Relaxed structures: Fm-3m Pt(111) on P6/mmm YB2(10-11)

12 cells of Pt(111) on 5 of YB2(10-11), with [2-1-1] along [4-51-3]; the film is strained by −0.4% and −1.3% in the plane and +1.4% along its normal. The learned potential PET-MAD placed the film on the substrate, for up to three pairs of terminations. DFT then relaxed up to 6 Å on each side of the interface, with the rest of the substrate held and the rest of the film rigid, and the same atoms of each slab alone.

The interface (B60Pt72Y30), relaxed in r2SCAN+rVV10:
162
Lattice="-8.2395 -4.8007 0 8.2395 -4.8007 0 0 0 38.4" pbc="T T F"
Y -1.647 -8.563 6.501
Y 1.649 -8.563 6.501
B -3.293 -6.433 6.541
B 0.002 -6.433 6.541
B 3.298 -6.433 6.541
Y -3.295 -3.763 6.501
Y 0.001 -3.763 6.501
Y 3.296 -3.763 6.501
B -1.645 -1.632 6.541
B 1.65 -1.632 6.541
B -4.942 -5.883 7.007
B -1.647 -5.883 7.007
B 1.649 -5.883 7.007
B 4.945 -5.883 7.007
B 0.001 -1.083 7.007
B 0 -9.447 8.548
B -4.944 -4.646 8.548
B -1.648 -4.646 8.548
B 1.648 -4.646 8.548
B 4.944 -4.646 8.548
Y -3.296 -6.806 8.986
Y 0 -6.806 8.986
Y 3.296 -6.806 8.986
Y -1.648 -2.006 8.986
Y 1.648 -2.006 8.986
B -6.593 -4.107 9.273
B -3.297 -4.107 9.273
B -0.001 -4.107 9.273
B 3.295 -4.107 9.273
B 6.591 -4.107 9.273
B -1.647 -7.781 10.854
B 1.649 -7.781 10.854
B -3.294 -2.981 10.854
B 0.001 -2.981 10.854
B 3.297 -2.981 10.854
Y -4.944 -5.091 11.226
Y -1.648 -5.091 11.226
Y 1.648 -5.091 11.226
Y 4.944 -5.091 11.226
Y 0 -0.29 11.226
B -3.296 -7.208 11.609
B 0 -7.208 11.609
B 3.296 -7.208 11.609
B -1.648 -2.408 11.609
B 1.648 -2.408 11.609
B -3.296 -6.077 13.139
B 0 -6.077 13.139
B 3.296 -6.077 13.139
B -1.648 -1.276 13.139
B 1.648 -1.276 13.139
Y -1.648 -8.195 13.521
Y 1.648 -8.195 13.521
Y -3.296 -3.394 13.521
Y 0 -3.394 13.521
Y 3.296 -3.394 13.521
B -4.944 -5.512 13.9
B -1.647 -5.513 13.899
B 1.644 -5.512 13.9
B 4.947 -5.512 13.9
B 0 -0.713 13.899
B -0.005 -9.2 15.394
B -4.944 -4.399 15.396
B -1.642 -4.399 15.395
B 1.647 -4.411 15.409
B 4.945 -4.412 15.409
Y -3.305 -6.529 15.827
Y -0.024 -6.523 15.827
Y 3.295 -6.501 15.8
Y -1.623 -1.722 15.826
Y 1.659 -1.728 15.828
B 1.626 -8.636 16.165
B 0.031 -3.862 16.177
B 3.297 -3.864 16.181
B 6.562 -3.862 16.177
B -3.276 -3.834 16.164
B 1.66 -7.466 17.628
B -3.306 -2.663 17.619
B -1.659 -7.492 17.709
B 0.011 -2.692 17.71
B 3.296 -2.708 17.683
Y -0.012 -9.558 18.06
Y -4.944 -4.765 18.059
Y -1.637 -4.755 18.06
Y 1.655 -4.82 18.122
Y 4.939 -4.822 18.125
B 3.298 -7.073 18.298
B -3.334 -6.95 18.447
B -0.044 -6.967 18.415
B -1.608 -2.172 18.411
B 1.69 -2.15 18.446
Pt 3.311 -3.108 20.001
Pt -2.092 -7.91 20.065
Pt 0.475 -3.112 20.073
Pt 0.654 -7.95 20.247
Pt -6.413 -5.6 20.243
Pt -3.454 -5.595 20.24
Pt -2.261 -3.151 20.266
Pt -4.924 -3.064 20.346
Pt -0.593 -5.621 20.372
Pt -1.021 -0.817 20.386
Pt 2.015 -5.503 20.729
Pt 4.616 -5.502 20.738
Pt -3.553 -7.309 22.523
Pt 1.937 -2.508 22.527
Pt -0.813 -7.312 22.635
Pt -7.672 -4.893 22.616
Pt -4.928 -4.912 22.572
Pt -2.184 -4.897 22.614
Pt -0.802 -2.511 22.647
Pt 1.933 -7.332 22.779
Pt 0.533 -4.852 22.813
Pt 6.091 -4.85 22.823
Pt -3.55 -2.534 22.785
Pt 3.311 -4.807 22.939
Pt -4.927 -6.537 24.899
Pt -2.176 -6.519 24.933
Pt 0.561 -1.717 24.937
Pt -0.751 -8.905 25.011
Pt 0.562 -6.513 25.021
Pt -6.278 -4.154 24.985
Pt -3.575 -4.156 24.986
Pt -0.863 -4.108 25.009
Pt -2.178 -1.712 25.025
Pt 3.311 -6.519 25.056
Pt 1.902 -4.066 25.064
Pt 4.719 -4.065 25.066
Pt -2.181 -8.087 27.283
Pt 0.566 -8.087 27.283
Pt -6.3 -5.687 27.283
Pt -3.554 -5.687 27.283
Pt -0.807 -5.687 27.283
Pt 1.939 -5.687 27.283
Pt 4.686 -5.687 27.283
Pt -4.927 -3.286 27.283
Pt -2.181 -3.286 27.283
Pt 0.566 -3.287 27.283
Pt 3.312 -3.287 27.283
Pt -0.807 -0.886 27.283
Pt -3.553 -7.286 29.562
Pt -0.807 -7.286 29.562
Pt 1.94 -7.286 29.562
Pt -7.673 -4.885 29.562
Pt -4.926 -4.885 29.562
Pt -2.18 -4.885 29.562
Pt 0.566 -4.885 29.562
Pt 3.313 -4.885 29.562
Pt 6.059 -4.885 29.562
Pt -3.553 -2.485 29.562
Pt -0.807 -2.485 29.562
Pt 1.94 -2.485 29.562
Pt -0.806 -8.889 31.881
Pt -4.926 -6.489 31.881
Pt -2.18 -6.489 31.881
Pt 0.567 -6.489 31.881
Pt 3.313 -6.489 31.881
Pt -6.299 -4.089 31.881
Pt -3.553 -4.089 31.881
Pt -0.806 -4.089 31.881
Pt 1.94 -4.089 31.881
Pt 4.686 -4.089 31.881
Pt -2.18 -1.688 31.881
Pt 0.567 -1.688 31.881

The strained slab of Fm-3m Pt(111) alone (Pt72), relaxed in r2SCAN+rVV10:
72
Lattice="-8.2395 -4.8007 0 8.2395 -4.8007 0 0 0 25.6" pbc="T T F"
Pt -2.188 -8.139 7.093
Pt 0.559 -8.139 7.094
Pt -6.308 -5.739 7.094
Pt -3.561 -5.738 7.093
Pt -0.815 -5.739 7.093
Pt 1.932 -5.739 7.094
Pt 4.678 -5.739 7.094
Pt -4.934 -3.338 7.094
Pt -2.188 -3.338 7.094
Pt 0.559 -3.338 7.093
Pt 3.305 -3.338 7.093
Pt -0.815 -0.938 7.094
Pt -3.558 -7.356 9.4
Pt -0.811 -7.356 9.4
Pt 1.936 -7.356 9.4
Pt -7.677 -4.955 9.4
Pt -4.93 -4.956 9.4
Pt -2.184 -4.955 9.4
Pt 0.562 -4.956 9.4
Pt 3.308 -4.956 9.4
Pt 6.055 -4.955 9.4
Pt -3.557 -2.555 9.4
Pt -0.811 -2.555 9.4
Pt 1.935 -2.555 9.4
Pt -0.806 -8.938 11.673
Pt -4.926 -6.538 11.673
Pt -2.18 -6.538 11.673
Pt 0.567 -6.538 11.673
Pt 3.313 -6.538 11.674
Pt -6.299 -4.138 11.674
Pt -3.553 -4.138 11.673
Pt -0.806 -4.138 11.673
Pt 1.94 -4.138 11.673
Pt 4.686 -4.138 11.674
Pt -2.18 -1.737 11.674
Pt 0.567 -1.738 11.674
Pt -2.175 -8.126 13.941
Pt 0.571 -8.126 13.941
Pt -6.295 -5.726 13.941
Pt -3.549 -5.726 13.941
Pt -0.802 -5.726 13.941
Pt 1.944 -5.726 13.941
Pt 4.691 -5.726 13.941
Pt -4.922 -3.325 13.941
Pt -2.175 -3.325 13.941
Pt 0.571 -3.325 13.941
Pt 3.317 -3.325 13.941
Pt -0.802 -0.925 13.941
Pt -3.548 -7.325 16.22
Pt -0.802 -7.325 16.22
Pt 1.945 -7.325 16.22
Pt -7.668 -4.924 16.22
Pt -4.921 -4.924 16.22
Pt -2.175 -4.924 16.22
Pt 0.572 -4.924 16.22
Pt 3.318 -4.924 16.22
Pt 6.065 -4.924 16.22
Pt -3.548 -2.524 16.22
Pt -0.801 -2.524 16.22
Pt 1.945 -2.524 16.22
Pt -0.801 -8.928 18.538
Pt -4.921 -6.528 18.538
Pt -2.175 -6.528 18.538
Pt 0.572 -6.528 18.538
Pt 3.319 -6.528 18.538
Pt -6.294 -4.128 18.538
Pt -3.548 -4.128 18.538
Pt -0.801 -4.128 18.538
Pt 1.945 -4.128 18.538
Pt 4.692 -4.128 18.538
Pt -2.175 -1.727 18.538
Pt 0.572 -1.727 18.538
